Relaxed surfaces of BaLiCuTe2 (Fddd)

Miller indices refer to the conventional cell with roughly a = 8.9 Å, b = 8.9 Å, c = 27.3 Å. A slab's termination, or an adsorbate's site, needn't be the most stable one. Unless it was free, the lattice is the bulk crystal's, which may come from another functional.

A (013) slab (16 Ba, 16 Cu, 16 Li and 32 Te atoms), relaxed in r2SCAN:
80
Lattice="8.6944 0 0 0 19.3949 0 0 0 27.073" pbc="T T F"
Li 3.264 4.517 7.896
Li 5.431 14.215 7.896
Te 3.184 1.805 8.267
Te 7.651 1.844 8.304
Te 1.043 11.541 8.304
Te 5.511 11.502 8.267
Cu 7.757 4.4 8.64
Cu 0.937 14.097 8.64
Te 5.548 5.814 8.83
Te 3.147 15.512 8.83
Te 1.148 5.858 8.879
Ba 7.617 8.834 8.94
Te 7.547 15.555 8.879
Ba 1.077 18.531 8.94
Ba 3.286 8.956 9.019
Ba 5.409 18.653 9.019
Li 5.406 3.065 9.345
Li 3.289 12.762 9.345
Cu 1.084 2.94 9.487
Cu 7.611 12.638 9.487
Cu 3.129 1.741 10.885
Cu 5.566 11.438 10.885
Li 7.591 1.724 11.064
Li 1.104 11.422 11.064
Te 1.123 8.694 11.735
Te 5.43 8.756 11.655
Te 7.572 18.392 11.735
Te 3.265 18.453 11.655
Ba 3.249 5.727 11.807
Ba 5.445 15.425 11.807
Ba 7.629 5.75 11.916
Ba 1.065 15.448 11.916
Te 5.321 2.825 12.149
Te 3.374 12.523 12.149
Te 1.112 2.931 12.18
Te 7.582 12.629 12.18
Cu 5.421 0.245 12.701
Li 1.077 0.266 12.747
Cu 3.273 9.942 12.701
Li 7.618 9.963 12.747
Li 5.424 8.362 14.326
Li 3.271 18.06 14.326
Cu 1.074 8.383 14.372
Cu 7.62 18.081 14.372
Te 5.459 5.697 14.893
Te 0.974 5.803 14.924
Te 3.235 15.394 14.893
Te 7.721 15.5 14.924
Ba 3.282 2.878 15.157
Ba 5.412 12.575 15.157
Ba 7.596 2.901 15.266
Te 3.225 9.631 15.338
Ba 1.098 12.598 15.266
Te 5.47 19.329 15.338
Te 7.612 9.57 15.418
Te 1.082 19.267 15.418
Li 3.244 6.904 16.009
Li 5.451 16.601 16.009
Cu 7.476 6.887 16.188
Cu 1.219 16.585 16.188
Cu 5.431 5.688 17.586
Cu 3.263 15.385 17.586
Li 1.059 5.563 17.728
Li 7.636 15.261 17.728
Ba 1.061 9.37 18.054
Ba 5.425 9.492 18.133
Ba 7.633 19.067 18.054
Ba 3.27 19.189 18.133
Te 1.2 2.814 18.243
Te 5.495 2.77 18.194
Te 3.199 12.468 18.194
Te 7.494 12.511 18.243
Cu 3.41 4.228 18.433
Cu 5.285 13.926 18.433
Te 3.304 6.784 18.769
Te 7.531 6.823 18.806
Te 1.163 16.521 18.806
Te 5.39 16.482 18.769
Li 7.611 4.111 19.177
Li 1.083 13.808 19.177

A (103) slab (16 Ba, 16 Cu, 16 Li and 32 Te atoms), relaxed in r2SCAN:
80
Lattice="8.6949 0 0 0 19.3945 0 0 0 27.0706" pbc="T T F"
Li 5.437 1.594 7.91
Li 7.606 11.291 7.91
Te 3.292 8.608 8.289
Te 7.547 8.583 8.275
Te 1.056 18.306 8.289
Te 5.495 18.28 8.275
Cu 0.947 1.465 8.626
Cu 3.4 11.162 8.626
Te 3.145 2.898 8.814
Te 1.202 12.595 8.814
Te 7.559 2.921 8.907
Te 5.483 12.619 8.907
Ba 1.063 5.95 8.976
Ba 5.431 5.982 8.967
Ba 3.284 15.647 8.976
Ba 7.611 15.68 8.967
Li 3.283 0.137 9.358
Li 1.065 9.834 9.358
Cu 7.619 0.024 9.468
Cu 5.423 9.722 9.468
Cu 7.479 8.514 10.892
Cu 5.563 18.211 10.892
Li 3.234 8.487 11.046
Li 1.113 18.185 11.046
Te 3.237 5.757 11.712
Te 7.634 5.854 11.659
Te 1.111 15.454 11.712
Te 5.409 15.551 11.659
Ba 1.109 2.848 11.874
Ba 5.425 2.77 11.852
Ba 3.239 12.545 11.874
Ba 7.617 12.467 11.852
Te 7.6 -0.002 12.163
Te 0.989 9.593 12.173
Te 5.443 9.695 12.163
Te 3.358 19.29 12.173
Cu 1.11 7.003 12.718
Cu 3.238 16.7 12.718
Li 5.433 7.035 12.75
Li 7.61 16.732 12.75
Li 7.61 5.445 14.321
Li 5.433 15.142 14.321
Cu 3.238 5.477 14.353
Cu 1.11 15.174 14.353
Te 7.6 2.784 14.907
Te 3.358 2.887 14.898
Te 5.443 12.482 14.907
Te 0.989 12.584 14.898
Ba 5.425 0.013 15.218
Ba 3.239 9.632 15.197
Ba 7.617 9.71 15.218
Ba 1.109 19.329 15.197
Te 5.409 6.626 15.411
Te 1.111 6.723 15.358
Te 7.634 16.323 15.411
Te 3.237 16.42 15.358
Li 1.113 3.992 16.025
Li 3.234 13.69 16.025
Cu 5.563 3.966 16.179
Cu 7.479 13.663 16.179
Cu 7.619 2.758 17.603
Cu 5.423 12.455 17.603
Li 3.283 2.646 17.712
Li 1.065 12.343 17.712
Ba 3.284 6.53 18.095
Ba 7.611 6.497 18.103
Ba 1.063 16.227 18.095
Ba 5.431 16.195 18.103
Te 5.483 9.558 18.163
Te 7.559 19.256 18.163
Te 1.202 9.582 18.256
Te 3.145 19.279 18.256
Cu 0.947 1.318 18.445
Cu 3.4 11.015 18.445
Te 1.056 3.871 18.781
Te 5.495 3.897 18.796
Te 3.292 13.569 18.781
Te 7.547 13.594 18.796
Li 5.437 1.189 19.161
Li 7.606 10.886 19.161
